Relaxed structures: F-43m ZnS(111)B on Pnma ThS2(001)

8 cells of ZnS(111)B on 3 of ThS2(001), with [10-1] along [100]; the film is strained by −2.3% and −4.3% in the plane and +2.2% along its normal. The learned potential PET-MAD placed the film on the substrate, for up to three pairs of terminations. DFT then relaxed up to 6 Å on each side of the interface, with the rest of the substrate held and the rest of the film rigid, and the same atoms of each slab alone.

The interface (136 S, 36 Th and 64 Zn atoms), relaxed in r2SCAN+rVV10:
236
Lattice="0 7.2693 0 -12.856 0 0 0 0 64" pbc="T T F"
S -11.787 3.367 7.359
S -7.502 3.367 7.359
S -3.216 3.367 7.359
S -9.645 6.24 8.081
S -5.36 6.24 8.081
S -1.075 6.24 8.081
Th -9.647 1.849 8.207
Th -5.362 1.849 8.207
Th -1.076 1.849 8.207
S -11.786 0.915 9.666
S -7.501 0.915 9.666
S -3.215 0.915 9.666
Th -11.793 5.428 9.759
Th -7.507 5.428 9.759
Th -3.222 5.428 9.759
S -9.645 3.477 10.41
S -5.36 3.477 10.41
S -1.074 3.477 10.41
S -9.643 7.063 11.845
S -5.357 7.063 11.845
S -1.072 7.063 11.845
Th -11.785 1.782 12.292
Th -7.499 1.782 12.292
Th -3.214 1.782 12.292
S -11.785 4.651 12.623
S -7.499 4.651 12.623
S -3.214 4.651 12.623
S -9.642 2.619 13.831
S -5.357 2.619 13.831
S -1.071 2.619 13.831
Th -9.642 5.446 14.249
Th -5.357 5.446 14.249
Th -1.071 5.446 14.249
S -11.785 0.209 14.655
S -7.499 0.209 14.655
S -3.214 0.209 14.655
S -11.785 3.844 16.111
S -7.499 3.844 16.111
S -3.214 3.844 16.111
Th -9.642 1.812 16.517
Th -5.357 1.812 16.517
Th -1.071 1.812 16.517
S -9.642 6.253 16.935
S -5.357 6.253 16.935
S -1.071 6.253 16.935
S -11.785 1.016 18.143
S -7.499 1.016 18.143
S -3.214 1.016 18.143
Th -11.785 5.458 18.561
Th -7.499 5.458 18.561
Th -3.214 5.458 18.561
S -9.642 3.425 18.967
S -5.357 3.425 18.967
S -1.071 3.425 18.967
S -9.642 7.06 20.423
S -5.357 7.06 20.423
S -1.071 7.06 20.423
Th -11.785 1.823 20.829
Th -7.499 1.823 20.829
Th -3.214 1.823 20.829
S -11.785 4.651 21.247
S -7.499 4.651 21.247
S -3.214 4.651 21.247
S -9.642 2.619 22.455
S -5.357 2.619 22.455
S -1.071 2.619 22.455
Th -9.642 5.446 22.873
Th -5.357 5.446 22.873
Th -1.071 5.446 22.873
S -11.785 0.209 23.279
S -7.499 0.209 23.279
S -3.214 0.209 23.279
S -11.785 3.844 24.735
S -7.499 3.844 24.735
S -3.214 3.844 24.735
Th -9.642 1.812 25.141
Th -5.357 1.812 25.141
Th -1.071 1.812 25.141
S -9.642 6.253 25.559
S -5.357 6.253 25.559
S -1.071 6.253 25.559
S -11.785 1.016 26.767
S -7.499 1.016 26.767
S -3.214 1.016 26.767
Th -11.783 5.456 27.193
Th -7.5 5.456 27.196
Th -3.214 5.474 27.23
S -5.314 3.409 27.594
S -1.115 3.408 27.593
S -9.642 3.45 27.62
S -9.641 6.956 28.829
S -5.403 7.052 29.068
S -1.032 7.052 29.064
Th -11.9 1.783 29.449
Th -3.217 1.921 29.371
Th -7.391 1.78 29.454
S -11.996 4.543 29.893
S -7.29 4.542 29.9
S -3.217 4.689 29.949
S -9.647 2.619 30.96
Th -9.645 5.364 31.121
S -5.184 2.623 31.324
S -1.25 2.626 31.325
S -11.572 0.007 31.642
S -3.214 7.241 31.559
S -7.726 0.007 31.652
Th -5.371 5.5 31.73
Th -1.06 5.503 31.718
Zn -3.223 2.026 32.543
Zn -9.653 1.05 32.579
S -3.2 5.217 34.086
S -9.623 5.382 34.135
S -12.819 3.641 34.174
S -6.466 3.646 34.161
S -6.214 7.095 34.31
S -0.179 7.091 34.347
S -9.627 1.654 34.688
S -3.202 1.781 34.723
Zn -7.326 1.699 35.081
Zn -10.74 3.628 35.138
Zn -0.951 1.812 35.164
Zn -7.521 5.404 35.179
Zn -10.893 7.031 35.209
Zn -4.16 7.035 35.245
Zn -4.456 3.62 35.259
Zn -1.111 5.264 35.324
S -7.469 1.712 37.455
S -1.038 1.73 37.508
S -10.711 3.538 37.48
S -7.535 5.365 37.492
S -10.753 7.122 37.526
S -4.335 3.566 37.554
S -1.11 5.314 37.583
S -4.256 7.139 37.551
Zn -8.58 3.515 38.349
Zn -8.607 7.194 38.349
Zn -11.784 1.716 38.369
Zn -5.381 1.698 38.366
Zn -2.203 3.485 38.384
Zn -11.816 5.308 38.391
Zn -5.429 5.375 38.392
Zn -2.133 7.192 38.38
S -11.825 1.709 40.686
S -5.397 1.709 40.686
S -8.611 3.527 40.686
S -2.183 3.527 40.686
S -11.825 5.344 40.686
S -5.397 5.344 40.686
S -8.611 7.161 40.686
S -2.183 7.161 40.686
Zn -9.7 1.709 41.539
Zn -3.273 1.709 41.539
Zn -6.487 3.526 41.539
Zn -0.059 3.526 41.539
Zn -9.7 5.344 41.539
Zn -3.273 5.344 41.539
Zn -6.487 7.161 41.539
Zn -0.059 7.161 41.539
S -9.682 1.709 43.855
S -3.254 1.709 43.855
S -6.468 3.527 43.855
S -0.04 3.527 43.855
S -9.682 5.344 43.855
S -3.254 5.344 43.855
S -6.468 7.161 43.855
S -0.04 7.161 43.855
Zn -7.558 1.709 44.708
Zn -1.13 1.709 44.708
Zn -10.772 3.526 44.708
Zn -4.344 3.526 44.708
Zn -7.558 5.344 44.708
Zn -1.13 5.344 44.708
Zn -10.772 7.161 44.708
Zn -4.344 7.161 44.708
S -7.54 1.709 47.024
S -1.111 1.709 47.024
S -10.754 3.527 47.024
S -4.325 3.527 47.024
S -7.54 5.344 47.024
S -1.111 5.344 47.024
S -10.754 7.161 47.024
S -4.325 7.161 47.024
Zn -11.843 1.709 47.877
Zn -5.415 1.709 47.877
Zn -8.629 3.526 47.877
Zn -2.201 3.526 47.877
Zn -11.843 5.344 47.877
Zn -5.415 5.344 47.877
Zn -8.629 7.161 47.877
Zn -2.201 7.161 47.877
S -11.825 1.709 50.194
S -5.397 1.709 50.194
S -8.611 3.527 50.194
S -2.183 3.527 50.194
S -11.825 5.344 50.194
S -5.397 5.344 50.194
S -8.611 7.161 50.194
S -2.183 7.161 50.194
Zn -9.7 1.709 51.046
Zn -3.273 1.709 51.046
Zn -6.487 3.526 51.046
Zn -0.059 3.526 51.046
Zn -9.7 5.344 51.046
Zn -3.273 5.344 51.046
Zn -6.487 7.161 51.046
Zn -0.059 7.161 51.046
S -9.722 1.71 53.347
S -6.49 3.537 53.349
S -0.062 3.518 53.349
S -3.294 5.345 53.347
S -6.49 7.152 53.349
S -0.062 7.172 53.349
S -3.279 1.709 53.386
S -9.707 5.343 53.386
Zn -7.588 1.711 54.141
Zn -1.16 5.346 54.141
Zn -1.138 1.711 54.264
Zn -10.809 3.513 54.26
Zn -4.38 3.541 54.258
Zn -7.566 5.345 54.264
Zn -4.381 7.147 54.26
Zn -10.808 7.175 54.258
S -7.608 1.714 56.502
S -1.18 5.349 56.502
S -10.929 0.096 56.571
S -0.954 1.712 56.581
S -10.93 3.331 56.574
S -4.501 3.731 56.571
S -7.382 5.347 56.581
S -4.502 6.965 56.574
Zn -2.341 0.023 56.691
Zn -5.345 1.714 56.69
Zn -2.339 3.406 56.69
Zn -8.769 3.658 56.691
Zn -11.773 5.349 56.69
Zn -8.767 7.04 56.69

The strained slab of F-43m ZnS(111)B alone (64 S and 64 Zn atoms), relaxed in r2SCAN+rVV10:
128
Lattice="0 7.2693 0 -12.856 0 0 0 0 38.4" pbc="T T F"
Zn -2.13 3.531 7.566
Zn -8.558 7.165 7.566
S -6.399 3.53 8.361
S -0.05 3.531 8.439
S -9.597 5.375 8.45
S -12.827 7.165 8.361
S -6.478 7.165 8.439
S -9.597 1.685 8.451
S -3.168 1.742 8.451
S -3.169 5.321 8.451
Zn -10.738 3.531 9.204
Zn -4.31 7.166 9.204
Zn -0.997 1.587 9.416
Zn -7.426 1.839 9.416
Zn -4.408 3.531 9.405
Zn -7.426 5.222 9.416
Zn -0.998 5.474 9.416
Zn -10.836 7.165 9.405
S -10.727 3.53 11.556
S -4.299 7.165 11.556
S -7.506 1.718 11.706
S -1.078 1.708 11.707
S -4.295 3.531 11.701
S -7.506 5.343 11.706
S -1.078 5.353 11.706
S -10.723 7.165 11.701
Zn -11.8 1.73 12.518
Zn -5.373 1.696 12.518
Zn -8.627 3.53 12.516
Zn -2.169 3.53 12.522
Zn -11.8 5.33 12.518
Zn -5.373 5.366 12.518
Zn -8.598 7.165 12.522
Zn -2.199 7.165 12.516
S -11.82 1.714 14.833
S -5.392 1.714 14.833
S -8.606 3.531 14.833
S -2.178 3.531 14.833
S -11.82 5.348 14.833
S -5.392 5.348 14.833
S -8.606 7.165 14.833
S -2.178 7.165 14.833
Zn -9.695 1.713 15.686
Zn -3.268 1.713 15.686
Zn -6.481 3.53 15.686
Zn -0.054 3.53 15.686
Zn -9.695 5.348 15.686
Zn -3.268 5.348 15.686
Zn -6.481 7.165 15.686
Zn -0.054 7.165 15.686
S -9.677 1.714 18.002
S -3.249 1.714 18.002
S -6.463 3.531 18.002
S -0.035 3.531 18.002
S -9.677 5.348 18.002
S -3.249 5.348 18.002
S -6.463 7.165 18.002
S -0.035 7.165 18.002
Zn -7.553 1.713 18.855
Zn -1.125 1.713 18.855
Zn -10.767 3.53 18.855
Zn -4.339 3.53 18.855
Zn -7.553 5.348 18.855
Zn -1.125 5.348 18.855
Zn -10.767 7.165 18.855
Zn -4.339 7.165 18.855
S -7.535 1.714 21.171
S -1.107 1.714 21.171
S -10.748 3.531 21.171
S -4.321 3.531 21.171
S -7.535 5.348 21.171
S -1.107 5.348 21.171
S -10.748 7.165 21.171
S -4.321 7.165 21.171
Zn -11.838 1.713 22.024
Zn -5.41 1.713 22.024
Zn -8.624 3.53 22.024
Zn -2.196 3.53 22.024
Zn -11.838 5.348 22.024
Zn -5.41 5.348 22.024
Zn -8.624 7.165 22.024
Zn -2.196 7.165 22.024
S -11.82 1.714 24.34
S -5.392 1.714 24.34
S -8.606 3.531 24.34
S -2.178 3.531 24.34
S -11.82 5.348 24.34
S -5.392 5.348 24.34
S -8.606 7.165 24.34
S -2.178 7.165 24.34
Zn -9.695 1.713 25.193
Zn -3.268 1.713 25.193
Zn -6.481 3.53 25.193
Zn -0.054 3.53 25.193
Zn -9.695 5.348 25.193
Zn -3.268 5.348 25.193
Zn -6.481 7.165 25.193
Zn -0.054 7.165 25.193
S -9.717 1.714 27.494
S -3.274 1.713 27.533
S -6.485 3.541 27.495
S -0.057 3.522 27.496
S -9.702 5.347 27.533
S -3.289 5.349 27.494
S -6.485 7.156 27.496
S -0.057 7.176 27.495
Zn -7.583 1.715 28.288
Zn -1.155 5.349 28.288
Zn -1.133 1.715 28.411
Zn -10.804 3.517 28.406
Zn -4.375 3.545 28.404
Zn -7.561 5.349 28.411
Zn -10.803 7.179 28.404
Zn -4.376 7.151 28.406
S -7.603 1.718 30.649
S -1.175 5.353 30.649
S -10.924 0.1 30.718
S -0.949 1.716 30.728
S -10.925 3.335 30.721
S -4.496 3.735 30.718
S -7.377 5.351 30.728
S -4.497 6.97 30.721
Zn -2.336 0.027 30.837
Zn -5.34 1.718 30.836
Zn -2.334 3.41 30.837
Zn -8.764 3.661 30.837
Zn -11.768 5.353 30.836
Zn -8.762 7.045 30.837

The interface (136 S, 36 Th and 64 Zn atoms), relaxed in r2SCAN+rVV10:
236
Lattice="0 7.2693 0 -12.856 0 0 0 0 64.8" pbc="T T F"
S -11.787 3.367 6.571
S -7.502 3.367 6.571
S -3.216 3.367 6.571
S -9.645 6.24 7.293
S -5.36 6.24 7.293
S -1.075 6.24 7.293
Th -9.647 1.849 7.419
Th -5.362 1.849 7.419
Th -1.076 1.849 7.419
S -11.786 0.915 8.878
S -7.501 0.915 8.878
S -3.215 0.915 8.878
Th -11.793 5.428 8.971
Th -7.507 5.428 8.971
Th -3.222 5.428 8.971
S -9.645 3.477 9.621
S -5.36 3.477 9.621
S -1.074 3.477 9.621
S -9.643 7.063 11.057
S -5.357 7.063 11.057
S -1.072 7.063 11.057
Th -11.785 1.782 11.504
Th -7.499 1.782 11.504
Th -3.214 1.782 11.504
S -11.785 4.651 11.835
S -7.499 4.651 11.835
S -3.214 4.651 11.835
S -9.642 2.619 13.043
S -5.357 2.619 13.043
S -1.071 2.619 13.043
Th -9.642 5.446 13.461
Th -5.357 5.446 13.461
Th -1.071 5.446 13.461
S -11.785 0.209 13.867
S -7.499 0.209 13.867
S -3.214 0.209 13.867
S -11.785 3.844 15.323
S -7.499 3.844 15.323
S -3.214 3.844 15.323
Th -9.642 1.812 15.729
Th -5.357 1.812 15.729
Th -1.071 1.812 15.729
S -9.642 6.253 16.147
S -5.357 6.253 16.147
S -1.071 6.253 16.147
S -11.785 1.016 17.355
S -7.499 1.016 17.355
S -3.214 1.016 17.355
Th -11.785 5.458 17.773
Th -7.499 5.458 17.773
Th -3.214 5.458 17.773
S -9.642 3.425 18.179
S -5.357 3.425 18.179
S -1.071 3.425 18.179
S -9.642 7.06 19.635
S -5.357 7.06 19.635
S -1.071 7.06 19.635
Th -11.785 1.823 20.041
Th -7.499 1.823 20.041
Th -3.214 1.823 20.041
S -11.785 4.651 20.459
S -7.499 4.651 20.459
S -3.214 4.651 20.459
S -9.642 2.619 21.667
S -5.357 2.619 21.667
S -1.071 2.619 21.667
Th -9.642 5.446 22.085
Th -5.357 5.446 22.085
Th -1.071 5.446 22.085
S -11.785 0.209 22.491
S -7.499 0.209 22.491
S -3.214 0.209 22.491
S -11.785 3.844 23.947
S -7.499 3.844 23.947
S -3.214 3.844 23.947
Th -9.642 1.812 24.353
Th -5.357 1.812 24.353
Th -1.071 1.812 24.353
S -9.642 6.253 24.771
S -5.357 6.253 24.771
S -1.071 6.253 24.771
S -11.785 1.016 25.979
S -7.499 1.016 25.979
S -3.214 1.016 25.979
Th -11.782 5.42 26.352
Th -7.501 5.42 26.352
Th -3.214 5.507 26.425
S -9.642 3.439 26.784
S -5.226 3.443 26.787
S -1.2 3.442 26.788
S -9.64 6.912 28.034
S -5.276 7.012 28.347
S -1.156 7.015 28.346
Th -3.215 2.047 28.564
Th -11.798 1.647 28.777
Th -7.488 1.642 28.782
S -11.912 4.423 28.98
S -7.37 4.42 28.98
S -3.216 4.8 29.287
Th -9.64 5.273 30.292
S -9.646 2.484 30.423
S -5.269 2.462 30.367
S -1.16 2.464 30.367
Th -5.505 5.29 30.739
Th -0.929 5.293 30.736
S -11.617 7.061 30.85
S -7.665 7.064 30.86
S -3.191 5.157 32.989
S -3.256 1.554 33.172
S -12.834 3.442 33.227
S -6.558 3.505 33.186
S -9.596 5.306 33.342
S -0.304 6.951 33.429
S -6.169 6.812 33.459
Zn -4.348 3.35 33.956
Zn -6.928 1.514 34.081
Zn -1.218 1.678 34.079
Zn -11.11 6.733 34.211
Zn -4.03 7.003 34.224
Zn -10.942 3.779 34.31
Zn -1.222 5.073 34.318
Zn -7.501 5.211 34.357
S -7.506 1.553 36.369
S -4.329 3.392 36.371
S -1.105 1.598 36.45
S -10.7 3.362 36.516
S -4.244 7.01 36.537
S -10.747 7.053 36.467
S -7.511 5.205 36.619
S -1.118 5.157 36.591
Zn -11.887 1.575 37.347
Zn -5.377 1.576 37.311
Zn -8.556 3.341 37.348
Zn -5.337 5.189 37.343
Zn -8.608 7.053 37.336
Zn -2.262 3.336 37.354
Zn -11.815 5.205 37.354
Zn -2.134 7.052 37.358
S -11.833 1.565 39.659
S -5.405 1.565 39.659
S -8.619 3.382 39.659
S -2.191 3.382 39.659
S -11.833 5.199 39.659
S -5.405 5.199 39.659
S -8.619 7.017 39.659
S -2.191 7.017 39.659
Zn -9.709 1.565 40.512
Zn -3.281 1.565 40.512
Zn -6.495 3.382 40.512
Zn -0.067 3.382 40.512
Zn -9.709 5.199 40.512
Zn -3.281 5.199 40.512
Zn -6.495 7.016 40.512
Zn -0.067 7.016 40.512
S -9.69 1.565 42.828
S -3.262 1.565 42.828
S -6.476 3.382 42.828
S -0.048 3.382 42.828
S -9.69 5.199 42.828
S -3.262 5.199 42.828
S -6.476 7.017 42.828
S -0.048 7.017 42.828
Zn -7.566 1.565 43.681
Zn -1.138 1.565 43.681
Zn -10.78 3.382 43.681
Zn -4.352 3.382 43.681
Zn -7.566 5.199 43.681
Zn -1.138 5.199 43.681
Zn -10.78 7.016 43.681
Zn -4.352 7.016 43.681
S -7.548 1.565 45.997
S -1.12 1.565 45.997
S -10.762 3.382 45.997
S -4.334 3.382 45.997
S -7.548 5.199 45.997
S -1.12 5.199 45.997
S -10.762 7.017 45.997
S -4.334 7.017 45.997
Zn -11.851 1.565 46.85
Zn -5.423 1.565 46.85
Zn -8.637 3.382 46.85
Zn -2.209 3.382 46.85
Zn -11.851 5.199 46.85
Zn -5.423 5.199 46.85
Zn -8.637 7.016 46.85
Zn -2.209 7.016 46.85
S -11.833 1.565 49.166
S -5.405 1.565 49.166
S -8.619 3.382 49.166
S -2.191 3.382 49.166
S -11.833 5.199 49.166
S -5.405 5.199 49.166
S -8.619 7.017 49.166
S -2.191 7.017 49.166
Zn -9.709 1.565 50.019
Zn -3.281 1.565 50.019
Zn -6.495 3.382 50.019
Zn -0.067 3.382 50.019
Zn -9.709 5.199 50.019
Zn -3.281 5.199 50.019
Zn -6.495 7.016 50.019
Zn -0.067 7.016 50.019
S -9.631 1.52 52.346
S -3.297 1.567 52.287
S -0.161 3.434 52.343
S -9.725 5.201 52.287
S -3.203 5.155 52.346
S -6.589 7.069 52.343
S -6.508 3.377 52.36
S -0.08 7.012 52.36
Zn -10.835 3.34 52.951
Zn -4.407 6.975 52.951
Zn -1.193 1.563 53.163
Zn -4.373 3.369 53.171
Zn -7.621 5.198 53.163
Zn -10.801 7.003 53.171
Zn -7.555 1.63 53.441
Zn -1.127 5.265 53.441
S -10.808 3.375 55.2
S -4.38 7.009 55.2
S -1.269 1.496 55.502
S -4.418 3.279 55.51
S -7.697 5.13 55.502
S -10.846 6.914 55.51
Zn -11.923 1.572 55.678
Zn -5.495 5.206 55.678
S -7.503 1.723 55.883
Zn -2.233 3.466 55.929
S -1.075 5.357 55.883
Zn -8.661 7.1 55.929
Zn -5.217 1.344 56.695
Zn -8.993 3.48 56.703
Zn -11.645 4.979 56.695
Zn -2.565 7.114 56.703
S -3.766 0.82 58.32
S -10.194 4.455 58.32

The strained slab of F-43m ZnS(111)B alone (64 S and 64 Zn atoms), relaxed in r2SCAN+rVV10:
128
Lattice="0 7.2693 0 -12.856 0 0 0 0 38.4" pbc="T T F"
S -3.157 1.591 6.646
S -0.015 3.354 6.632
S -6.445 3.458 6.632
S -9.585 5.225 6.646
S -6.443 6.989 6.633
S -0.017 7.093 6.632
Zn -4.498 0.116 7.64
Zn -1.082 1.59 7.614
Zn -4.5 3.065 7.64
Zn -10.926 3.75 7.64
Zn -7.51 5.224 7.614
Zn -10.928 6.699 7.64
Zn -7.082 1.589 7.651
Zn -0.654 5.223 7.651
S -7.533 1.589 9.911
S -1.085 1.59 9.942
S -10.718 3.389 9.912
S -4.29 3.426 9.912
S -7.513 5.224 9.942
S -1.105 5.224 9.911
S -4.29 7.024 9.912
S -10.718 7.061 9.912
Zn -11.836 1.59 10.776
Zn -5.389 1.59 10.777
Zn -8.596 3.423 10.775
Zn -2.168 3.391 10.775
Zn -11.817 5.225 10.777
Zn -5.408 5.225 10.776
Zn -8.596 7.026 10.775
Zn -2.168 7.057 10.775
S -11.823 1.59 13.089
S -5.395 1.59 13.089
S -8.609 3.408 13.089
S -2.181 3.408 13.089
S -11.823 5.225 13.089
S -5.395 5.225 13.089
S -8.609 7.042 13.089
S -2.181 7.042 13.089
Zn -9.699 1.59 13.942
Zn -3.271 1.59 13.942
Zn -6.485 3.407 13.942
Zn -0.057 3.407 13.942
Zn -9.699 5.225 13.942
Zn -3.271 5.225 13.942
Zn -6.485 7.042 13.942
Zn -0.057 7.042 13.942
S -9.681 1.59 16.258
S -3.253 1.59 16.258
S -6.467 3.408 16.258
S -0.039 3.408 16.258
S -9.681 5.225 16.258
S -3.253 5.225 16.258
S -6.467 7.042 16.258
S -0.039 7.042 16.258
Zn -7.556 1.59 17.111
Zn -1.129 1.59 17.111
Zn -10.771 3.407 17.111
Zn -4.343 3.407 17.111
Zn -7.556 5.225 17.111
Zn -1.129 5.225 17.111
Zn -10.771 7.042 17.111
Zn -4.343 7.042 17.111
S -7.538 1.59 19.427
S -1.11 1.59 19.427
S -10.752 3.408 19.427
S -4.324 3.408 19.427
S -7.538 5.225 19.427
S -1.11 5.225 19.427
S -10.752 7.042 19.427
S -4.324 7.042 19.427
Zn -11.842 1.59 20.28
Zn -5.414 1.59 20.28
Zn -8.628 3.407 20.28
Zn -2.2 3.407 20.28
Zn -11.842 5.225 20.28
Zn -5.414 5.225 20.28
Zn -8.628 7.042 20.28
Zn -2.2 7.042 20.28
S -11.823 1.59 22.596
S -5.395 1.59 22.596
S -8.609 3.408 22.596
S -2.181 3.408 22.596
S -11.823 5.225 22.596
S -5.395 5.225 22.596
S -8.609 7.042 22.596
S -2.181 7.042 22.596
Zn -9.699 1.59 23.449
Zn -3.271 1.59 23.449
Zn -6.485 3.407 23.449
Zn -0.057 3.407 23.449
Zn -9.699 5.225 23.449
Zn -3.271 5.225 23.449
Zn -6.485 7.042 23.449
Zn -0.057 7.042 23.449
S -3.287 1.592 25.717
S -9.715 5.227 25.717
S -9.621 1.546 25.776
S -6.498 3.403 25.79
S -0.151 3.46 25.773
S -3.193 5.18 25.776
S -0.07 7.037 25.79
S -6.579 7.094 25.773
Zn -10.826 3.366 26.381
Zn -4.398 7 26.381
Zn -1.183 1.589 26.593
Zn -4.364 3.394 26.601
Zn -7.611 5.223 26.593
Zn -10.792 7.029 26.601
Zn -7.545 1.655 26.87
Zn -1.117 5.29 26.87
S -10.798 3.4 28.63
S -4.37 7.035 28.63
S -1.259 1.521 28.932
S -4.408 3.305 28.939
S -7.687 5.156 28.932
S -10.836 6.939 28.939
Zn -11.914 1.597 29.108
Zn -5.486 5.232 29.108
S -7.493 1.748 29.313
S -1.065 5.383 29.313
Zn -2.223 3.491 29.359
Zn -8.651 7.126 29.359
Zn -5.208 1.37 30.125
Zn -8.983 3.505 30.133
Zn -11.636 5.004 30.125
Zn -2.555 7.14 30.133
S -3.756 0.846 31.75
S -10.184 4.48 31.75
